Relaxed surfaces of CaSb2F12 (P-1)

Miller indices refer to the conventional cell with roughly a = 5.2 Å, b = 5.8 Å, c = 8.8 Å, alpha = 106.2°, beta = 90.0°, gamma = 117.0°. A slab's termination, or an adsorbate's site, needn't be the most stable one. Unless it was free, the lattice is the bulk crystal's, which may come from another functional.

A (001) slab (2 Ca, 24 F and 4 Sb atoms), relaxed in r2SCAN+rVV10:
30
Lattice="5.2391 0 0 2.6216 5.1445 0 0 0 30.908" pbc="T T F"
F 3.34 5.011 7.662
F 4.301 1.956 8.43
F 6.247 4.515 9.07
Sb 5.13 0.474 9.199
F 1.446 1.516 9.664
F 3.323 4.223 10.266
F 4.426 1.136 10.892
Ca 2.601 2.397 11.397
F 6.016 3.64 11.932
F 1.909 0.583 12.559
F 3.741 3.302 13.119
Sb 5.306 4.309 13.622
F 4.212 0.228 13.76
F 6.083 2.794 14.387
F 4.454 4.926 15.148
F 3.393 2.258 15.76
F 7.003 4.391 16.521
F 1.013 1.812 17.148
Sb 2.54 2.876 17.286
F 4.106 3.882 17.789
F 3.316 1.457 18.349
F 1.831 3.544 18.976
Ca 5.245 4.788 19.511
F 0.799 0.904 20.016
F 4.524 2.961 20.642
F 3.779 0.524 21.244
Sb 5.335 1.566 21.71
F 1.6 2.67 21.838
F 0.924 0.084 22.478
F 4.506 2.174 23.246

A (001) slab (3 Ca, 36 F and 6 Sb atoms), relaxed in r2SCAN+rVV10 with the first 17 atoms held:
45
Lattice="5.2391 0 0 2.6216 5.1445 0 0 0 39.2626" pbc="T T F"
F 4.439 4.931 15.044
F 3.408 2.254 15.865
F 7.02 4.374 16.576
F 1.02 1.813 17.209
Sb 2.537 2.875 17.367
F 4.085 3.883 17.899
F 3.284 1.464 18.45
F 7.039 3.55 19.036
Ca 5.231 4.79 19.631
F 0.802 0.884 20.226
F 4.556 2.971 20.813
F 3.756 0.552 21.363
Sb 5.304 1.56 21.895
F 1.582 2.622 22.053
F 0.821 0.061 22.687
F 4.433 2.181 23.398
F 6.024 4.648 24.219
F 3.388 4.949 7.595
F 4.351 1.889 8.38
F 6.306 4.448 9.022
Sb 5.189 0.408 9.14
F 1.506 1.452 9.595
F 3.389 4.154 10.197
F 4.497 1.065 10.839
Ca 2.669 2.328 11.329
F 6.084 3.547 11.916
F 1.963 0.501 12.455
F 3.785 3.23 13.067
Sb 5.339 4.255 13.574
F 4.236 0.186 13.724
F 6.094 2.77 14.41
F 1.747 1.665 24.852
F 3.605 4.249 25.539
Sb 2.502 0.179 25.688
F 4.056 1.205 26.196
F 5.878 3.934 26.807
F 1.757 0.888 27.347
Ca 5.172 2.107 27.934
F 3.344 3.37 28.424
F 4.452 0.281 29.066
F 6.335 2.982 29.668
Sb 2.652 4.027 30.123
F 4.157 5.132 30.241
F 3.49 2.546 30.883
F 7.075 4.63 31.667
